Relaxed point defects in TaCu3Se4 (P-43m)

Each is one defect in a periodic cell, named by the atoms that it adds and removes. Nearby atoms may have rearranged, and its site needn't be the most stable one. Unless it was free, the lattice is the bulk crystal's, which may come from another functional.

As in place of one Se atom (AsCu36Se47Ta12, charge -1), relaxed in r2SCAN:
96
Lattice="5.6655 11.3309 5.6655 5.6655 5.6655 -11.3309 -5.6655 11.3309 -5.6655" pbc="T T T"
Ta 0.021 17.022 -16.974
As 1.432 18.444 -15.56
Cu 0.04 17.047 -14.186
Se 4.251 12.749 -12.742
Se 1.408 15.596 -12.745
Se 4.255 18.408 -12.738
Se 4.255 24.076 -12.739
Cu 5.703 8.486 -11.29
Ta 0.002 11.333 -11.327
Cu 2.835 11.337 -11.321
Ta 5.661 11.329 -11.332
Cu 0.011 14.171 -11.328
Ta -0.005 16.994 -11.334
Cu 2.833 16.994 -11.33
Cu 2.834 22.662 -11.333
Se 4.256 9.925 -9.917
Se 1.411 12.747 -9.916
Se 7.075 12.741 -9.919
Se -1.415 15.585 -9.915
Se 4.255 15.588 -9.917
Se 1.41 18.407 -9.922
Se 7.078 18.41 -9.917
Se 4.254 21.255 -9.917
Se 7.074 24.078 -9.921
Cu 0.003 11.339 -8.491
Cu 5.663 11.333 -8.493
Cu 0.002 16.997 -8.495
Cu 5.67 16.997 -8.494
Cu 5.673 22.665 -8.495
Se 4.26 7.08 -7.071
Se 1.414 9.918 -7.079
Se 7.072 9.921 -7.075
Se -1.409 12.747 -7.069
Se 4.255 12.746 -7.07
Se 1.416 15.59 -7.076
Se 7.08 15.588 -7.077
Se 4.261 18.412 -7.071
Se 9.914 18.43 -7.08
Se 1.413 21.255 -7.072
Se 7.08 21.255 -7.071
Se 4.261 24.079 -7.072
Ta 0.002 5.669 -5.662
Cu 2.837 5.677 -5.659
Cu 0.001 8.505 -5.653
Cu 5.663 8.502 -5.66
Ta -0.005 11.328 -5.668
Cu 2.833 11.332 -5.661
Ta 5.665 11.333 -5.66
Cu 0.005 14.167 -5.667
Cu 5.672 14.168 -5.664
Ta 0.003 16.998 -5.663
Cu 2.837 17.002 -5.66
Ta 5.674 16.997 -5.664
Cu 8.512 16.997 -5.67
Cu 0.002 19.834 -5.658
Cu 5.67 19.835 -5.655
Cu 2.835 22.671 -5.659
Cu -2.858 11.385 -5.624
Se 1.41 7.082 -4.251
Se -1.418 9.931 -4.255
Se 1.406 12.742 -4.253
Se 7.079 12.745 -4.254
Se -1.411 15.586 -4.258
Se 7.082 18.408 -4.256
Se 4.253 9.924 -4.247
Se 4.259 15.59 -4.25
Se 9.915 15.585 -4.236
Se 1.409 18.41 -4.249
Se 4.254 21.258 -4.249
Cu 0.006 5.671 -2.827
Cu -0.003 11.328 -2.83
Cu 5.668 11.336 -2.826
Cu -0.005 16.996 -2.829
Cu 5.671 17.006 -2.828
Se 1.41 4.259 -1.407
Se 4.258 7.081 -1.407
Se 1.413 9.923 -1.41
Se 4.257 12.748 -1.403
Se 1.411 15.589 -1.411
Se 7.082 15.595 -1.41
Se 4.256 18.413 -1.402
Se 1.427 21.251 -1.414
Cu 2.835 5.667 -0.001
Cu 0.003 8.502 0.003
Ta 0.001 11.333 0.003
Cu 2.835 11.332 0.005
Ta 5.666 11.332 0.009
Cu 0.003 14.166 0.003
Cu 5.677 14.169 0.004
Ta 0 17.002 0.001
Cu 2.835 16.999 0.008
Cu 0 19.841 0
Se 4.253 9.923 1.416
Se 7.073 12.743 1.418
Se 4.259 15.589 1.416
Cu 5.659 11.332 2.849

As in place of one Se atom (AsCu36Se47Ta12, charge +1, atomic moments summing to 1.5 μB), relaxed in r2SCAN:
96
Lattice="5.6655 11.3309 5.6655 5.6655 5.6655 -11.3309 -5.6655 11.3309 -5.6655" pbc="T T T"
Cu 0.016 17.014 -14.172
Se 1.415 15.602 -12.748
Se 4.257 18.414 -12.734
Se 4.253 24.073 -12.736
Cu 2.836 11.326 -11.338
Cu 0.009 14.165 -11.335
Ta 0.009 17.005 -11.321
Cu 2.836 17.005 -11.321
Ta 5.667 16.996 -11.327
Cu 5.67 19.832 -11.324
Cu 2.833 22.664 -11.323
Ta 5.663 22.655 -11.328
Cu 5.662 25.482 -11.323
Se 4.272 9.916 -9.925
Se 1.408 12.735 -9.92
Se -1.406 15.583 -9.928
Se 4.253 15.588 -9.915
Se 1.415 18.417 -9.911
Se 7.077 18.408 -9.916
Se 4.25 21.25 -9.915
Se 7.072 24.071 -9.917
Cu -0.007 11.326 -8.49
Cu 5.676 11.337 -8.494
Cu 0.002 16.999 -8.494
Cu 5.665 17.001 -8.493
Cu 5.662 22.662 -8.495
Se 4.264 7.081 -7.073
Se 1.401 9.917 -7.068
Se 7.085 9.923 -7.077
Se -1.411 12.748 -7.066
Se 4.254 12.74 -7.076
Se 1.412 15.586 -7.077
Se 7.072 15.588 -7.075
Se 4.251 18.411 -7.074
Se 9.906 18.398 -7.084
Se 1.413 21.25 -7.077
Se 7.072 21.248 -7.082
Se 4.251 24.073 -7.073
Cu 2.837 5.657 -5.674
Cu -0.006 8.499 -5.656
Cu 5.677 8.505 -5.659
Cu -2.836 11.337 -5.663
Ta 0.008 11.341 -5.653
Cu 2.833 11.332 -5.661
Ta 5.665 11.328 -5.665
Cu 0.009 14.172 -5.653
Cu 5.666 14.164 -5.661
Ta 0.002 16.998 -5.663
Cu 2.832 16.997 -5.662
Ta 5.655 16.995 -5.663
Cu 8.474 17.002 -5.654
Ta 11.302 16.973 -5.689
Cu 0.006 19.832 -5.659
Cu 5.665 19.829 -5.664
Cu 2.832 22.661 -5.661
Ta 5.66 22.656 -5.667
Se 1.412 7.072 -4.262
Se 4.251 9.917 -4.255
As -4.255 12.736 -4.26
Se 7.071 12.74 -4.25
Se 4.247 15.581 -4.252
Se 9.902 15.579 -4.261
Se 1.414 18.409 -4.252
Se 4.25 21.245 -4.255
Se -1.42 9.936 -4.25
Se 1.418 12.752 -4.246
Se -1.411 15.592 -4.246
Se 7.062 18.41 -4.246
Cu -0.002 5.665 -2.83
Cu 0.005 11.34 -2.826
Cu 5.663 11.327 -2.83
Cu 0.005 17.001 -2.827
Cu 5.657 16.992 -2.829
Se 1.421 4.26 -1.405
Se -1.406 7.08 -1.406
Se 4.257 7.081 -1.407
Se 1.414 9.923 -1.412
Se 4.253 12.745 -1.41
Se 1.413 15.586 -1.411
Se 7.07 15.578 -1.415
Se 4.249 18.408 -1.409
Se 1.398 21.239 -1.421
Cu 0.029 2.83 -0.001
Ta 0.012 5.679 0.007
Cu 2.841 5.677 0.01
Cu 0.007 8.507 0.006
Cu 2.834 11.336 0.002
Ta 5.665 11.332 -0.004
Cu 5.663 14.165 0.004
Cu 2.83 16.999 0.004
Ta 5.66 16.992 -0.005
Se 1.42 7.09 1.419
Se 4.252 9.923 1.41
Se 7.076 12.747 1.408
Se 4.248 15.587 1.411
Cu 5.669 11.333 2.819

As in place of one Se atom (AsCu36Se47Ta12, atomic moments summing to 0.7 μB), relaxed in r2SCAN:
96
Lattice="5.6655 11.3309 5.6655 5.6655 5.6655 -11.3309 -5.6655 11.3309 -5.6655" pbc="T T T"
Cu -0.035 17.08 -14.18
Se 1.403 15.636 -12.774
Se 4.261 12.751 -12.732
Se 4.255 24.075 -12.737
Cu 0.015 14.18 -11.35
Cu 5.644 8.499 -11.279
Ta 0.003 11.34 -11.334
Ta 5.666 11.342 -11.312
Cu 2.832 11.351 -11.324
Ta 0.001 17.019 -11.328
Cu 2.835 17.006 -11.327
Cu 2.836 22.668 -11.322
Se 4.237 9.945 -9.907
Se 1.404 12.765 -9.923
Se 7.081 12.755 -9.906
Se -1.4 15.587 -9.924
Se 4.253 15.593 -9.917
Se 1.417 18.422 -9.914
Se 7.08 18.412 -9.915
Se 4.256 21.254 -9.914
Cu 0.004 11.34 -8.494
Cu 5.668 11.345 -8.484
Cu 0.008 17.003 -8.495
Cu 5.67 17.001 -8.493
Cu 5.675 22.666 -8.497
Se 1.42 9.916 -7.078
Se 7.076 9.927 -7.069
Se -1.408 12.741 -7.061
Se 4.258 12.755 -7.065
Se 1.416 15.59 -7.076
Se 7.081 15.592 -7.073
Se 4.262 18.417 -7.071
Se 1.416 21.255 -7.075
Se 7.086 21.26 -7.074
Se 4.258 24.08 -7.082
Se 4.229 7.104 -7.048
Ta 0.001 5.664 -5.659
Cu 0.007 8.501 -5.654
Ta 0.012 11.329 -5.666
Cu 2.839 11.334 -5.662
Ta 5.668 11.34 -5.655
Cu 0.007 14.17 -5.66
Cu 5.675 14.173 -5.658
Ta 0.004 16.999 -5.663
Cu 2.84 17.003 -5.662
Ta 5.672 17.003 -5.661
Cu 8.502 17.012 -5.663
Cu 0.006 19.834 -5.66
Cu 5.677 19.838 -5.662
Cu 2.84 22.669 -5.664
Cu 2.831 5.668 -5.644
Cu 5.669 8.512 -5.648
Cu -2.865 11.38 -5.617
Se -1.408 9.933 -4.258
Se 1.415 12.746 -4.254
As -4.232 12.759 -4.256
Se 9.937 15.592 -4.275
Se 1.415 18.413 -4.253
Se 4.262 21.259 -4.255
Se 1.406 7.071 -4.235
Se 4.254 9.931 -4.242
Se 7.081 12.752 -4.247
Se -1.407 15.592 -4.248
Se 4.259 15.593 -4.249
Se 7.08 18.417 -4.249
Cu -0.008 5.656 -2.817
Cu 0.003 11.337 -2.828
Cu 5.671 11.341 -2.824
Cu 0.006 17.003 -2.828
Cu 5.672 17.005 -2.825
Se 1.408 4.243 -1.373
Se 4.256 7.081 -1.405
Se 1.413 9.925 -1.411
Se -1.405 12.753 -1.404
Se 4.257 12.753 -1.405
Se 1.415 15.588 -1.411
Se 7.083 15.591 -1.408
Se 4.26 18.413 -1.402
Se 1.442 21.233 -1.445
Cu 2.835 5.674 0.014
Cu 0.008 8.508 0.009
Ta 0.003 11.336 0.004
Cu 2.836 11.337 0.003
Ta 5.668 11.335 0.001
Cu 0.008 14.169 0.008
Cu 5.675 14.17 0.004
Ta 0.002 16.997 0.002
Cu 2.836 16.999 0.004
Cu 0.021 19.829 -0.02
Ta 0.027 22.649 -0.033
Se 4.254 9.924 1.408
Se 7.082 12.747 1.408
Se 4.252 15.583 1.413
Se 1.415 18.411 1.408
Cu 5.677 11.324 2.821
Se 4.265 12.742 4.245
